Computed properties of BaBi2Se4 (R-3m)

This crystal was built from CaBi2S4 (R-3m; itself a constructed crystal) by replacing Ca by Ba, then replacing S by Se.

Method
r2SCAN+rVV10: meta-GGA DFT (our DFT code), gave the structure
HSE06: hybrid DFT (our DFT code), at the r2SCAN+rVV10 geometry
rVV10: plane-wave DFT (our DFT code), relaxed for itself

Computing times, on virtual CPUs of a shared AMD EPYC server
Method | k-points | One run
r2SCAN+rVV10 (our DFT code) | 7×7×7 | 82 s on 1 CPU
rVV10 (our DFT code) | 7×7×7 | 45 s on 1 CPU
HSE06 (our DFT code) | 4×4×4 | 49 s on 2 CPUs
HSE12 (VASP) | 4×4×4 | not given
One run is the wall time to compute the 7-atom cell from scratch, at fixed geometry with those k-points, plus any analysis of its bands, orbitals and charges, which differs between methods.

Spin-orbit coupling is left out of the properties listed below, though the crystal holds Bi.

Structure
{"space_group": "R-3m (No. 166, hexagonal axes)", "abc_angstrom": [4.286, 4.286, 40.682], "angles": [90, 90, 120], "sites": [["Se", "6c", 0, 0, 0.1332], ["Se", "6c", 0, 0, 0.2831], ["Ba", "3a", 0, 0, 0], ["Bi", "6c", 0, 0, 0.4304]]}

Ba has 6 Se at 3.21 Å; Bi has 6 Se at 2.88 to 3.12 Å.

Properties
Band gap (eV): r2SCAN+rVV10 gives 0.85, HSE06 gives 1.13, rVV10 gives 0.41
Formation energy (eV/atom): r2SCAN+rVV10 gives −0.938, rVV10 gives −0.830
Volume per atom (Å³): r2SCAN+rVV10 gives 30.82, rVV10 gives 31.80
Bulk modulus (GPa): rVV10 gives 39
Harmonic-mean electron mass (m_e): r2SCAN+rVV10 gives 0.218, rVV10 gives 0.164
Harmonic-mean hole mass (m_e): r2SCAN+rVV10 gives 0.45, rVV10 gives 0.31

In r2SCAN+rVV10 the gap is direct; the valence edge is mainly Se p; the conduction edge is mainly Bi p. mBJ in the program VASP has no result, as it failed a test of convergence. The cohesive energies that follow leave out zero-point motion and spin-orbit coupling. Auxiliary-field quantum Monte Carlo (AFQMC, in our DFT code with VASP) gives a cohesive energy of 3.41 ± 0.11 eV/atom at the r2SCAN+rVV10 geometry, while PBEsol gives 3.65, r2SCAN gives 3.31, Hartree-Fock gives 1.39 and the RPA on Hartree-Fock's orbitals gives 2.92.

Stability
At 0 K, r2SCAN+rVV10 finds no imaginary vibration at the zone centre.